Relaxed structures from a DFT study of N on O's site in a stack of monoclinic ZrO2(010) between TiN(001) electrodes with 5.5 more O per nm²

They can include metastable forms and reference structures, such as a clean host or a free molecule. Learned potentials proposed many of the starting structures, and made any amorphous part.

A periodic cell (N61O123Ti60Zr56), relaxed in r2SCAN:
300
Lattice="10.6607 0 0 3.6445 10.1684 0 0.5174 -0.2549 30.6042" pbc="T T T"
Ti 5.846 7.709 0.02
Ti 8.298 9.282 0.011
N 11.267 2.248 0.118
N 11.964 6.403 0.147
Ti 9.876 6.659 0.078
N 6.125 9.848 0.12
N 8.943 0.425 0.206
N 4.841 1.317 0.156
N 7.219 3.036 0.166
N 3.06 3.897 0.203
N 5.417 5.628 0.199
N 7.85 7.241 0.238
N 3.687 8.146 0.199
N 10.233 8.946 0.233
N 9.575 4.698 0.259
Ti 11.333 2.153 2.148
N 0.37 0.086 2.229
Ti 8.985 0.501 2.21
N 6.889 0.924 2.203
Ti 4.802 1.352 2.189
N 2.742 1.766 2.2
N 9.269 2.592 2.2
Ti 7.213 3.022 2.224
N 5.124 3.471 2.175
Ti 3.044 3.835 2.233
N 11.662 4.292 2.174
N 7.505 5.144 2.228
N 3.374 6.028 2.189
N 9.908 6.823 2.22
N 5.768 7.723 2.199
Ti 3.695 8.196 2.224
N 12.287 8.54 2.199
N 8.155 9.391 2.17
Ti 6.064 9.887 2.188
Ti 9.588 4.67 2.263
Ti 5.428 5.587 2.264
Ti 11.98 6.417 2.256
Ti 7.841 7.253 2.279
Ti 10.234 8.984 2.27
N 4.813 1.342 4.319
Ti 2.743 1.757 4.334
N 11.345 2.185 4.323
Ti 9.283 2.598 4.346
N 7.207 3.035 4.328
Ti 5.123 3.454 4.329
N 3.061 3.882 4.333
Ti 11.671 4.279 4.308
Ti 7.511 5.142 4.349
N 5.444 5.592 4.341
Ti 3.375 6.011 4.309
N 11.972 6.416 4.337
Ti 9.902 6.831 4.346
Ti 5.757 7.725 4.323
N 3.691 8.136 4.348
N 10.214 8.965 4.347
Ti 8.144 9.405 4.289
N 6.074 9.827 4.324
Ti 0.357 0.095 4.381
N 8.955 0.501 4.351
Ti 6.892 0.923 4.352
N 9.592 4.712 4.353
N 7.83 7.274 4.358
Ti 12.286 8.557 4.358
Ti 4.802 1.308 6.44
N 2.755 1.761 6.45
Ti 7.234 3.027 6.426
N 5.144 3.465 6.449
Ti 3.05 3.885 6.446
Ti 9.601 4.678 6.443
Ti 5.428 5.623 6.426
Ti 11.995 6.396 6.423
Ti 7.809 7.309 6.435
Ti 10.181 8.986 6.432
N 0.341 0.083 6.515
Ti 8.949 0.542 6.463
N 6.885 0.924 6.487
Ti 11.35 2.206 6.486
N 9.284 2.604 6.496
N 11.667 4.3 6.503
N 7.519 5.158 6.465
N 3.375 6.012 6.492
N 9.895 6.833 6.489
N 5.748 7.717 6.491
Ti 3.696 8.111 6.452
N 12.277 8.559 6.497
N 8.136 9.394 6.459
Ti 6.08 9.825 6.477
N 4.859 1.411 8.41
N 3.125 3.844 8.437
N 5.47 5.572 8.424
N 11.957 6.478 8.416
N 5.972 9.83 8.435
N 11.396 2.169 8.473
N 7.22 3.034 8.51
N 9.565 4.693 8.465
N 7.849 7.283 8.508
N 10.183 8.953 8.466
N 8.922 0.554 8.606
Ti 5.151 3.478 8.565
Ti 9.921 6.75 8.632
N 3.666 8.116 8.581
Ti 0.317 0.152 8.713
Ti 6.891 0.972 8.666
Ti 7.459 5.17 8.713
Ti 12.244 8.502 8.666
Ti 5.718 7.759 8.789
Ti 11.746 4.264 8.94
Ti 3.34 6.009 8.897
Ti 2.885 1.645 9.014
Ti 9.316 2.702 9.029
Ti 8.268 9.223 9.025
O 3.705 0.397 10.273
O 2.079 5.17 10.322
O 5.086 3.396 10.522
O 10.656 3.565 10.465
O 7.455 5.073 10.542
O 10.136 6.258 10.507
O 6.095 8.137 10.535
O 10.726 0.555 10.632
O 6.783 0.825 10.601
O 4.317 6.12 10.579
O 12.002 8.593 10.571
O 2.468 2.506 10.684
O 8.929 8.618 10.746
O 8.543 2.528 10.943
Zr 8.769 0.295 11.468
Zr 3.524 4.417 11.522
Zr 9.124 4.657 11.54
Zr 6.402 2.513 11.838
Zr 11.511 2.16 11.926
Zr 10.578 7.613 11.948
Zr 7.839 9.78 11.966
Zr 5.22 7.228 12.11
O 4.868 1.293 12.812
O 9.086 6.283 12.837
O 3.653 6.071 12.931
O 10.024 1.1 12.982
O 12.041 8.887 13.05
O 2.131 0.968 13.128
O 2.249 3.592 13.056
O 10.323 3.633 13.09
O 4.975 3.698 13.1
O 7.653 3.718 13.094
O 4.146 8.599 13.14
O 7.448 1.123 13.16
O 6.729 8.612 13.181
O 9.391 8.821 13.248
O 11.629 6.336 13.285
O 6.39 6.185 13.371
Zr 3.549 2.283 14.094
Zr 13.299 7.409 14.065
Zr 8.907 2.338 14.158
Zr 8.035 7.312 14.212
Zr 11.568 4.641 14.535
Zr 6.2 4.575 14.577
Zr 5.333 9.624 14.578
Zr 10.752 9.702 14.613
O 3.428 0.588 15.312
O 8.706 0.667 15.412
O 2.49 5.746 15.354
O 7.881 5.673 15.407
O 4.716 3.238 15.614
O 2.106 3.219 15.676
O 7.434 3.208 15.725
O 10.131 3.246 15.658
O 3.894 8.309 15.668
O 6.554 8.288 15.745
O 9.239 8.276 15.734
O 11.9 8.323 15.707
O 0.752 0.64 15.974
O 6.059 0.608 16.017
O 5.217 5.687 16.019
O 10.544 5.712 16
Zr 3.49 4.639 16.745
Zr 8.932 4.599 16.752
Zr 7.99 9.639 16.771
Zr 13.374 9.689 16.756
Zr 6.002 2.342 17.049
Zr 11.528 2.328 17.189
Zr 5.321 7.362 17.227
Zr 10.65 7.412 17.21
O 3.57 6.347 17.903
O 8.96 6.28 17.943
O 4.495 1.181 17.961
O 9.806 1.234 17.95
O 2.266 3.701 18.248
O 10.317 3.723 18.337
O 4.864 3.766 18.271
O 6.763 8.738 18.277
O 4.104 8.795 18.33
O 12.073 8.839 18.272
O 7.65 3.545 18.351
O 9.438 8.794 18.361
O 1.823 1.218 18.623
O 6.281 6.228 18.658
O 11.601 6.35 18.683
N 6.999 2.223 18.87
Zr 3.516 2.322 19.372
Zr 7.966 7.324 19.405
Zr 13.342 7.414 19.381
Zr 9.024 2.277 19.497
Zr 6.24 4.454 19.848
Zr 11.579 4.63 19.837
Zr 5.379 9.68 19.827
Zr 10.688 9.536 19.908
O 8.723 0.531 20.489
O 3.433 0.593 20.547
O 7.966 5.628 20.529
O 2.653 5.68 20.513
O 2.151 3.216 20.93
O 4.803 3.168 20.873
O 10.173 3.239 20.922
O 3.939 8.294 20.876
O 6.601 8.271 20.932
O 9.276 8.25 20.898
O 11.92 8.254 20.953
O 7.535 3.257 21.138
O 0.728 0.636 21.21
O 6.118 0.593 21.207
O 5.324 5.625 21.29
O 10.629 5.683 21.313
Zr 3.595 4.579 21.999
Zr 8.032 9.667 22
Zr 13.398 9.677 22.019
Zr 8.914 4.597 22.079
Zr 11.543 2.337 22.449
Zr 6.216 2.306 22.474
Zr 5.358 7.351 22.451
Zr 10.667 7.37 22.49
O 3.625 6.295 23.141
O 4.513 1.189 23.151
O 9.821 1.219 23.18
O 8.94 6.324 23.186
O 2.331 3.702 23.493
O 4.099 8.766 23.51
O 6.767 8.751 23.472
O 9.434 8.785 23.541
O 12.106 8.775 23.473
O 5.005 3.679 23.551
O 7.688 3.705 23.641
O 10.339 3.705 23.558
O 1.851 1.2 23.785
O 7.19 1.228 23.863
O 6.27 6.281 23.936
O 11.645 6.289 23.899
Zr 3.54 2.29 24.597
Zr 7.96 7.376 24.65
Zr 13.322 7.356 24.609
Zr 8.914 2.318 24.683
Zr 5.317 9.716 25.027
Zr 10.679 9.702 25.003
Zr 6.296 4.55 25.136
Zr 11.621 4.608 25.118
O 3.344 0.595 25.736
O 8.641 0.684 25.893
O 2.637 5.673 25.882
O 7.924 5.722 25.86
O 3.857 8.294 26.049
O 4.852 3.12 26.082
O 2.211 3.152 26.144
O 10.232 3.269 26.076
O 9.21 8.285 26.103
O 11.897 8.367 26.091
O 6.5 8.329 26.181
O 5.883 0.538 26.348
O 11.252 0.672 26.302
O 7.545 3.226 26.341
O 10.586 5.83 26.419
O 5.208 5.597 26.482
Zr 7.896 9.648 27.243
Zr 3.638 4.4 27.311
Zr 9.094 4.671 27.306
Zr 13.324 9.663 27.262
Zr 5.129 7.327 27.546
Zr 6.226 2.105 27.586
Zr 10.597 7.643 27.619
Zr 11.575 2.243 27.66
O 4.437 1.14 28.382
O 4.216 8.921 28.465
O 10.04 3.307 28.597
O 2.069 3.784 28.634
O 12.272 8.379 28.645
O 2.099 0.794 28.666
O 7.451 0.945 28.697
O 10.218 0.971 28.698
O 5.279 3.518 28.705
O 3.905 5.99 28.675
O 9.158 8.792 28.676
O 7.772 4.833 28.781
O 10.141 6.157 28.824
O 6.594 7.628 28.794
Ti 0.766 -0.119 29.981
Ti 3.353 1.236 30.069
Ti 9.806 2.394 30.277
Ti 7.4 0.761 30.499
Ti 12.303 4.017 30.544
Ti 7.965 4.887 30.544
Ti 5.523 3.337 30.598
Ti 3.895 5.898 30.592
Ti 12.687 8.301 30.575

A periodic cell (N61O123Ti60Zr56), relaxed in r2SCAN:
300
Lattice="10.6607 0 0 3.6445 10.1684 0 0.5174 -0.2549 30.6042" pbc="T T T"
Ti 5.833 7.7 0.006
N 11.238 2.269 0.126
N 11.961 6.401 0.146
Ti 9.876 6.659 0.051
N 6.129 9.847 0.11
N 8.935 0.414 0.199
N 4.844 1.311 0.157
N 7.215 3.039 0.167
N 3.053 3.892 0.2
N 5.41 5.624 0.199
N 7.845 7.241 0.236
N 3.681 8.132 0.202
N 10.229 8.942 0.232
N 9.569 4.698 0.255
Ti 11.323 2.155 2.132
N 0.365 0.083 2.228
Ti 8.977 0.496 2.195
N 6.883 0.92 2.203
Ti 4.8 1.345 2.183
N 2.735 1.763 2.206
N 9.262 2.59 2.209
Ti 7.206 3.02 2.222
N 5.12 3.465 2.179
Ti 3.039 3.834 2.225
N 11.656 4.291 2.182
N 7.501 5.144 2.232
N 3.369 6.02 2.195
N 9.904 6.821 2.222
N 5.763 7.72 2.203
Ti 3.685 8.188 2.215
N 12.281 8.537 2.205
N 8.149 9.387 2.174
Ti 6.057 9.884 2.173
Ti 9.585 4.671 2.257
Ti 5.421 5.582 2.264
Ti 11.976 6.415 2.251
Ti 7.837 7.255 2.276
Ti 10.23 8.978 2.266
Ti 6.885 0.918 4.347
N 4.808 1.338 4.321
Ti 2.739 1.749 4.335
N 11.34 2.181 4.324
Ti 9.277 2.593 4.344
N 7.201 3.031 4.331
Ti 5.119 3.452 4.333
N 3.057 3.877 4.331
Ti 11.666 4.272 4.313
Ti 7.509 5.139 4.349
N 5.44 5.588 4.342
Ti 3.369 6.01 4.314
N 11.967 6.412 4.337
Ti 9.9 6.828 4.348
Ti 5.751 7.723 4.323
N 3.685 8.133 4.35
N 10.209 8.961 4.349
Ti 8.139 9.399 4.296
N 6.068 9.822 4.324
Ti 0.352 0.09 4.372
N 8.95 0.496 4.351
N 9.588 4.709 4.352
N 7.825 7.27 4.36
Ti 12.281 8.555 4.363
N 2.749 1.758 6.447
Ti 7.227 3.022 6.429
Ti 9.6 4.673 6.448
Ti 5.427 5.618 6.432
Ti 11.987 6.39 6.433
Ti 7.811 7.303 6.446
Ti 10.175 8.981 6.445
N 8.129 9.39 6.446
N 0.334 0.078 6.503
Ti 8.943 0.534 6.471
N 6.88 0.917 6.486
Ti 4.799 1.303 6.452
Ti 11.342 2.199 6.5
N 9.28 2.598 6.48
N 5.141 3.463 6.45
Ti 3.048 3.883 6.454
N 11.663 4.293 6.493
N 7.518 5.152 6.464
N 3.372 6.009 6.485
N 9.893 6.825 6.489
N 5.745 7.712 6.491
Ti 3.688 8.11 6.458
N 12.271 8.554 6.498
Ti 6.076 9.817 6.496
N 4.856 1.422 8.415
N 3.121 3.857 8.434
N 5.471 5.569 8.428
N 11.958 6.463 8.427
N 5.945 9.833 8.443
N 11.38 2.161 8.477
N 7.219 3.026 8.515
N 9.571 4.679 8.471
N 7.853 7.264 8.518
N 10.175 8.941 8.479
N 8.915 0.55 8.595
Ti 5.157 3.476 8.593
N 3.659 8.112 8.582
Ti 6.883 0.967 8.708
Ti 7.463 5.163 8.74
Ti 9.937 6.713 8.672
Ti 12.238 8.501 8.698
Ti 0.304 0.144 8.767
Ti 5.699 7.737 8.813
Ti 3.336 5.994 8.93
Ti 2.894 1.619 9.036
Ti 11.764 4.231 8.992
Ti 9.309 2.695 9.076
Ti 8.278 9.169 9.102
O 3.71 0.383 10.284
O 2.091 5.162 10.346
O 5.086 3.398 10.523
O 10.652 3.56 10.483
O 7.47 5.058 10.55
O 10.14 6.259 10.517
O 6.09 8.124 10.525
O 10.729 0.533 10.629
O 6.78 0.825 10.595
O 2.448 2.511 10.642
O 4.321 6.127 10.576
O 12.002 8.593 10.569
O 8.902 8.613 10.771
O 8.548 2.519 10.937
Zr 8.774 0.285 11.527
Zr 3.548 4.426 11.575
Zr 9.137 4.651 11.595
Zr 6.414 2.527 11.88
Zr 11.55 2.16 11.983
Zr 10.591 7.604 12.003
Zr 7.829 9.826 12.029
Zr 5.235 7.22 12.145
O 4.906 1.322 12.825
O 9.097 6.29 12.846
O 3.66 6.071 12.93
O 10.057 1.104 12.989
O 12.049 8.887 13.039
O 2.189 0.936 13.065
O 7.48 1.13 13.139
O 2.276 3.566 13.055
O 10.35 3.637 13.103
O 5.008 3.718 13.101
O 7.683 3.722 13.096
O 4.147 8.591 13.145
O 6.731 8.589 13.165
O 9.392 8.839 13.238
O 11.641 6.339 13.299
O 6.39 6.169 13.393
Zr 13.303 7.416 14.1
Zr 3.598 2.312 14.171
Zr 8.926 2.351 14.209
Zr 8.032 7.314 14.25
Zr 6.228 4.556 14.647
Zr 11.577 4.646 14.598
Zr 5.343 9.629 14.581
Zr 10.733 9.719 14.652
O 3.44 0.568 15.245
O 8.726 0.659 15.396
O 2.539 5.726 15.356
O 7.896 5.672 15.411
O 4.771 3.238 15.632
O 2.144 3.206 15.671
O 7.485 3.182 15.718
O 10.163 3.252 15.663
O 3.903 8.31 15.672
O 6.57 8.299 15.738
O 9.262 8.291 15.711
O 11.91 8.324 15.691
O 0.785 0.641 15.96
O 6.047 0.657 15.955
O 5.256 5.697 16.05
O 10.58 5.726 16.009
Zr 3.552 4.616 16.762
Zr 8.913 4.593 16.817
Zr 8.026 9.691 16.769
Zr 13.376 9.692 16.776
Zr 11.54 2.318 17.21
Zr 5.322 7.401 17.232
Zr 10.662 7.412 17.229
Zr 6.206 2.304 17.261
O 9.864 1.231 17.918
O 4.399 1.263 17.855
O 3.602 6.328 17.917
O 8.961 6.323 17.938
O 2.291 3.706 18.246
O 12.117 8.769 18.247
O 4.948 3.723 18.334
O 10.305 3.709 18.312
O 7.63 3.784 18.279
O 4.112 8.804 18.334
O 6.773 8.794 18.267
O 9.429 8.795 18.327
O 1.804 1.238 18.672
N 7.128 1.246 18.668
O 6.263 6.336 18.7
O 11.603 6.313 18.683
Zr 8.816 2.273 19.349
Zr 3.535 2.319 19.367
Zr 8.009 7.406 19.39
Zr 13.331 7.4 19.39
Zr 6.245 4.593 19.82
Zr 11.559 4.588 19.819
Zr 5.392 9.685 19.824
Zr 10.722 9.735 19.797
O 3.502 0.582 20.501
O 8.833 0.585 20.544
O 2.645 5.657 20.515
O 7.971 5.679 20.53
O 2.142 3.199 20.932
O 4.807 3.196 20.878
O 10.134 3.215 20.878
O 3.964 8.278 20.875
O 6.611 8.292 20.946
O 9.269 8.277 20.886
O 11.971 8.268 20.945
O 7.471 3.225 20.984
O 0.81 0.588 21.289
O 5.312 5.661 21.312
O 10.633 5.673 21.296
O 6.161 0.566 21.351
Zr 3.58 4.587 21.982
Zr 8.909 4.586 21.993
Zr 8.052 9.673 21.988
Zr 13.391 9.67 21.98
Zr 6.194 2.322 22.427
Zr 11.508 2.337 22.408
Zr 5.349 7.388 22.434
Zr 10.668 7.409 22.398
O 4.474 1.222 23.14
O 3.617 6.303 23.146
O 8.941 6.316 23.146
O 9.802 1.221 23.185
O 2.304 3.724 23.487
O 10.312 3.717 23.542
O 4.098 8.765 23.529
O 6.768 8.767 23.49
O 9.432 8.778 23.541
O 12.097 8.801 23.476
O 4.981 3.699 23.562
O 7.661 3.712 23.554
O 1.816 1.238 23.82
O 7.15 1.275 23.907
O 6.266 6.296 23.936
O 11.627 6.318 23.881
Zr 3.521 2.306 24.565
Zr 8.897 2.325 24.626
Zr 7.982 7.358 24.588
Zr 13.31 7.37 24.569
Zr 5.319 9.725 24.999
Zr 10.685 9.71 24.958
Zr 6.279 4.56 25.086
Zr 11.598 4.619 25.055
O 3.34 0.616 25.737
O 7.921 5.719 25.838
O 8.645 0.701 25.89
O 2.62 5.683 25.876
O 4.828 3.129 26.088
O 2.184 3.174 26.138
O 10.214 3.276 26.058
O 3.843 8.298 26.05
O 9.201 8.282 26.092
O 11.892 8.382 26.095
O 6.491 8.345 26.197
O 5.885 0.533 26.343
O 11.25 0.664 26.315
O 7.526 3.244 26.32
O 10.568 5.835 26.41
O 5.2 5.599 26.472
Zr 7.901 9.657 27.187
Zr 13.316 9.672 27.223
Zr 3.6 4.428 27.254
Zr 9.069 4.668 27.256
Zr 6.219 2.119 27.539
Zr 5.126 7.336 27.505
Zr 11.552 2.258 27.614
Zr 10.586 7.635 27.571
O 4.429 1.132 28.382
O 4.203 8.921 28.473
O 10.031 3.315 28.582
O 2.057 3.791 28.634
O 12.256 8.383 28.643
O 2.076 0.821 28.674
O 7.433 0.969 28.698
O 10.21 0.98 28.697
O 5.295 3.505 28.719
O 3.894 5.993 28.669
O 9.143 8.784 28.674
O 7.779 4.839 28.776
O 10.152 6.168 28.826
O 6.568 7.593 28.804
Ti 0.76 -0.11 29.942
Ti 3.372 1.234 30.037
Ti 9.796 2.403 30.245
Ti 7.386 0.765 30.486
Ti 12.299 4.01 30.501
Ti 7.965 4.89 30.529
Ti 12.678 8.302 30.526
Ti 5.527 3.34 30.569
Ti 3.889 5.893 30.557
Ti 8.811 9.008 30.564

A periodic cell (N61O123Ti60Zr56), relaxed in HSE06:
300
Lattice="10.6607 0 0 3.6445 10.1684 0 0.5174 -0.2549 30.6042" pbc="T T T"
Ti 5.817 7.682 0.043
Ti 9.869 6.659 0.074
N 6.171 9.847 0.116
N 8.914 0.408 0.206
N 4.855 1.314 0.181
N 11.152 2.324 0.158
N 7.201 3.055 0.196
N 3.04 3.914 0.219
N 5.389 5.633 0.211
N 11.953 6.406 0.169
N 3.671 8.122 0.23
N 10.222 8.935 0.243
N 9.542 4.71 0.273
N 7.846 7.244 0.251
Ti 11.281 2.17 2.15
N 0.364 0.079 2.243
Ti 8.946 0.51 2.208
N 6.865 0.94 2.208
Ti 4.812 1.352 2.186
N 2.728 1.76 2.216
N 9.234 2.615 2.224
N 5.106 3.473 2.189
N 11.638 4.308 2.18
N 7.489 5.153 2.244
N 3.35 6.041 2.197
N 9.9 6.819 2.236
N 5.743 7.737 2.212
Ti 3.67 8.232 2.198
N 12.279 8.538 2.211
N 8.133 9.398 2.182
Ti 6.067 9.918 2.181
Ti 7.213 3.028 2.251
Ti 2.994 3.815 2.259
Ti 9.6 4.669 2.296
Ti 5.378 5.592 2.308
Ti 11.975 6.417 2.277
Ti 7.837 7.254 2.317
Ti 10.212 8.989 2.3
N 8.937 0.502 4.341
N 4.794 1.345 4.326
Ti 2.717 1.768 4.345
N 11.332 2.181 4.322
N 7.179 3.044 4.335
Ti 5.087 3.498 4.329
N 3.052 3.878 4.336
Ti 11.672 4.243 4.317
Ti 7.469 5.182 4.345
Ti 3.386 5.99 4.306
N 11.952 6.421 4.34
Ti 9.866 6.87 4.348
Ti 5.761 7.701 4.317
Ti 8.157 9.372 4.304
N 6.055 9.828 4.326
Ti 0.315 0.128 4.378
Ti 6.892 0.9 4.355
Ti 9.271 2.564 4.355
N 9.571 4.721 4.355
N 5.432 5.6 4.356
N 7.814 7.28 4.375
N 3.671 8.14 4.356
Ti 12.247 8.601 4.363
N 10.199 8.968 4.361
Ti 8.912 0.55 6.44
N 2.742 1.755 6.425
Ti 7.23 3.043 6.406
N 5.134 3.475 6.439
Ti 3.02 3.885 6.425
Ti 9.614 4.677 6.411
Ti 5.394 5.639 6.407
Ti 11.994 6.38 6.408
Ti 7.808 7.303 6.435
Ti 10.153 8.976 6.431
N 0.312 0.085 6.48
N 6.86 0.935 6.496
Ti 4.795 1.304 6.472
Ti 11.313 2.22 6.462
N 9.259 2.613 6.483
N 11.652 4.299 6.5
N 7.513 5.147 6.462
N 3.358 6.023 6.479
N 9.895 6.815 6.48
N 5.727 7.73 6.499
Ti 3.678 8.101 6.463
N 12.271 8.552 6.495
N 8.113 9.403 6.455
Ti 6.08 9.821 6.517
N 4.842 1.492 8.396
N 3.114 3.849 8.409
N 5.445 5.593 8.425
N 11.959 6.455 8.423
N 5.869 9.882 8.431
N 11.35 2.17 8.452
N 7.201 3.04 8.5
N 9.577 4.685 8.454
N 7.872 7.244 8.512
N 10.188 8.912 8.469
N 8.892 0.572 8.572
Ti 5.118 3.513 8.58
N 3.646 8.102 8.551
Ti 0.269 0.213 8.74
Ti 6.901 1.039 8.692
Ti 7.457 5.153 8.721
Ti 9.967 6.637 8.672
Ti 12.23 8.489 8.686
Ti 5.647 7.716 8.795
Ti 3.324 5.974 8.924
Ti 2.922 1.56 9.046
Ti 9.297 2.715 9.049
Ti 11.761 4.205 8.957
Ti 8.36 9.059 9.102
O 3.789 0.277 10.218
O 2.112 5.077 10.323
O 5.078 3.435 10.522
O 10.649 3.547 10.465
O 7.506 5.064 10.517
O 10.176 6.232 10.522
O 6.061 8.093 10.489
O 12.002 8.61 10.549
O 10.69 0.546 10.604
O 6.768 0.848 10.574
O 2.444 2.38 10.628
O 4.274 6.16 10.591
O 8.956 8.552 10.78
O 8.529 2.537 10.922
Zr 8.754 0.305 11.506
Zr 3.567 4.47 11.602
Zr 9.147 4.64 11.586
Zr 6.408 2.535 11.868
Zr 11.546 2.154 11.969
Zr 10.615 7.584 12.003
Zr 7.894 9.802 11.998
Zr 5.244 7.241 12.145
O 4.876 1.328 12.783
O 9.116 6.29 12.841
O 10.026 1.129 12.948
O 2.289 3.569 13.036
O 3.693 6.083 12.951
O 12.057 8.879 13.03
O 2.14 0.971 13.129
O 7.467 1.134 13.131
O 10.358 3.639 13.102
O 5.019 3.712 13.106
O 7.682 3.717 13.087
O 6.759 8.611 13.139
O 4.173 8.584 13.175
O 9.416 8.833 13.233
O 11.671 6.337 13.309
O 6.4 6.187 13.394
Zr 13.316 7.418 14.116
Zr 3.593 2.307 14.163
Zr 8.924 2.353 14.198
Zr 8.042 7.309 14.238
Zr 6.235 4.563 14.644
Zr 11.587 4.645 14.598
Zr 5.368 9.636 14.596
Zr 10.753 9.717 14.646
O 3.458 0.571 15.254
O 8.741 0.655 15.381
O 2.545 5.723 15.362
O 7.906 5.672 15.402
O 4.77 3.245 15.625
O 2.144 3.214 15.667
O 7.484 3.192 15.714
O 10.161 3.253 15.657
O 3.912 8.317 15.687
O 6.584 8.302 15.734
O 9.273 8.29 15.705
O 11.921 8.331 15.69
O 0.794 0.634 15.971
O 6.065 0.645 15.957
O 10.587 5.718 16.01
O 5.262 5.695 16.051
Zr 3.566 4.617 16.759
Zr 8.924 4.594 16.813
Zr 8.05 9.687 16.766
Zr 13.389 9.697 16.776
Zr 11.549 2.313 17.209
Zr 5.334 7.395 17.235
Zr 10.673 7.403 17.228
Zr 6.22 2.292 17.259
O 4.43 1.247 17.868
O 9.886 1.226 17.923
O 3.631 6.318 17.929
O 8.984 6.315 17.942
O 2.311 3.69 18.242
O 12.138 8.752 18.242
O 4.968 3.703 18.335
O 10.322 3.697 18.308
O 7.648 3.77 18.278
O 4.13 8.789 18.339
O 6.793 8.78 18.266
O 9.449 8.777 18.326
O 1.827 1.232 18.664
N 7.158 1.235 18.653
O 6.288 6.329 18.693
O 11.627 6.305 18.674
Zr 8.823 2.262 19.344
Zr 3.544 2.308 19.363
Zr 8.018 7.396 19.387
Zr 13.34 7.391 19.387
Zr 6.256 4.591 19.82
Zr 11.57 4.588 19.816
Zr 5.405 9.686 19.823
Zr 10.734 9.738 19.797
O 3.496 0.582 20.51
O 2.638 5.658 20.525
O 7.966 5.676 20.537
O 8.828 0.584 20.553
O 2.143 3.206 20.929
O 4.806 3.203 20.879
O 10.138 3.22 20.879
O 3.966 8.283 20.876
O 6.614 8.3 20.947
O 9.271 8.28 20.885
O 11.974 8.274 20.94
O 7.468 3.231 20.987
O 0.808 0.586 21.279
O 6.147 0.571 21.331
O 5.305 5.662 21.301
O 10.626 5.671 21.282
Zr 3.586 4.587 21.978
Zr 8.916 4.578 21.986
Zr 8.063 9.673 21.985
Zr 13.405 9.669 21.977
Zr 6.194 2.314 22.429
Zr 11.516 2.328 22.406
Zr 5.355 7.381 22.432
Zr 10.678 7.398 22.389
O 4.489 1.215 23.146
O 8.963 6.302 23.145
O 9.821 1.216 23.181
O 3.635 6.295 23.15
O 2.313 3.708 23.485
O 10.323 3.701 23.538
O 6.79 8.744 23.493
O 4.117 8.753 23.531
O 9.455 8.762 23.531
O 12.118 8.78 23.471
O 4.99 3.681 23.569
O 7.668 3.697 23.558
O 1.829 1.228 23.819
O 7.171 1.256 23.885
O 6.284 6.285 23.927
O 11.64 6.311 23.879
Zr 3.518 2.298 24.565
Zr 8.9 2.31 24.612
Zr 7.998 7.333 24.572
Zr 13.321 7.357 24.567
Zr 10.712 9.698 24.946
Zr 5.339 9.72 25.005
Zr 6.275 4.563 25.092
Zr 11.589 4.618 25.058
O 3.352 0.608 25.733
O 7.917 5.708 25.832
O 8.664 0.685 25.868
O 2.607 5.678 25.874
O 4.803 3.137 26.1
O 2.167 3.181 26.141
O 10.193 3.271 26.053
O 3.858 8.288 26.05
O 9.233 8.263 26.072
O 11.907 8.377 26.095
O 6.508 8.346 26.219
O 5.911 0.526 26.331
O 11.275 0.651 26.324
O 7.502 3.243 26.334
O 10.558 5.809 26.427
O 5.194 5.6 26.477
Zr 7.959 9.624 27.138
Zr 13.337 9.658 27.202
Zr 3.581 4.445 27.261
Zr 9.051 4.651 27.257
Zr 6.183 2.122 27.54
Zr 5.127 7.329 27.527
Zr 11.546 2.265 27.617
Zr 10.608 7.618 27.582
O 4.424 1.052 28.389
O 4.209 8.936 28.481
O 10.042 3.33 28.589
O 2.053 3.799 28.642
O 12.255 8.404 28.647
O 2.031 0.902 28.743
O 7.386 1.022 28.73
O 10.182 0.974 28.668
O 5.269 3.47 28.743
O 3.895 5.992 28.677
O 9.143 8.742 28.662
O 7.815 4.845 28.809
O 6.529 7.559 28.848
O 10.2 6.184 28.857
Ti 0.681 -0.033 29.885
Ti 3.436 1.164 30.04
Ti 9.784 2.534 30.286
Ti 7.376 0.821 30.501
Ti 12.326 4.014 30.511
Ti 12.638 8.317 30.544
Ti 5.506 3.39 30.598
Ti 7.938 4.925 30.564
Ti 3.878 5.908 30.582
Ti 8.819 8.946 30.564
